Relaxed surfaces of Gd2O3 (P-3m1)

Miller indices refer to the conventional cell with roughly a = 3.8 Å, c = 5.9 Å. A slab's termination, or an adsorbate's site, needn't be the most stable one. Unless it was free, the lattice is the bulk crystal's, which may come from another functional.

A (0001) slab with H added as an adsorbate (Gd16HO24, net moment 1 μB), relaxed in r2SCAN with the first 12 atoms held:
41
Lattice="3.7263 6.4541 0 -3.7263 6.4541 0 0 0 25.4657" pbc="T T F"
O -0.004 2.154 6.42
O -1.868 5.381 6.423
O 1.859 5.381 6.42
O -0.005 8.608 6.423
Gd -0.004 4.304 7.059
Gd -1.868 7.532 7.059
Gd 1.859 7.531 7.058
Gd -0.005 10.759 7.059
O 1.858 3.23 8.536
O -0.003 6.456 8.538
O 3.72 6.457 8.536
O 1.86 9.682 8.538
Gd -0.006 2.152 9.987
Gd -1.868 5.376 9.988
Gd 1.857 5.378 9.997
Gd 0.002 8.61 10
O -0.002 4.304 10.613
O -1.85 7.539 10.611
O 1.845 7.532 10.635
O -0.011 10.746 10.633
O -0.019 2.138 12.303
O -1.886 5.371 12.305
O 1.876 5.389 12.344
O 0.022 8.623 12.438
Gd -0.017 4.294 12.976
Gd -1.878 7.524 12.951
Gd 1.885 7.524 12.982
Gd 0.006 10.783 12.99
O -1.698 3.326 14.429
O 1.703 3.091 14.505
O -0.185 6.379 14.503
O -3.554 6.554 14.463
Gd 0.014 2.059 15.848
Gd -1.929 5.426 15.847
Gd -0.097 8.544 15.901
Gd 1.861 5.37 15.974
O 1.82 7.534 16.387
O -0.014 10.711 16.391
O -1.893 7.504 16.687
O -0.112 4.232 16.866
H 0.097 4.356 17.803
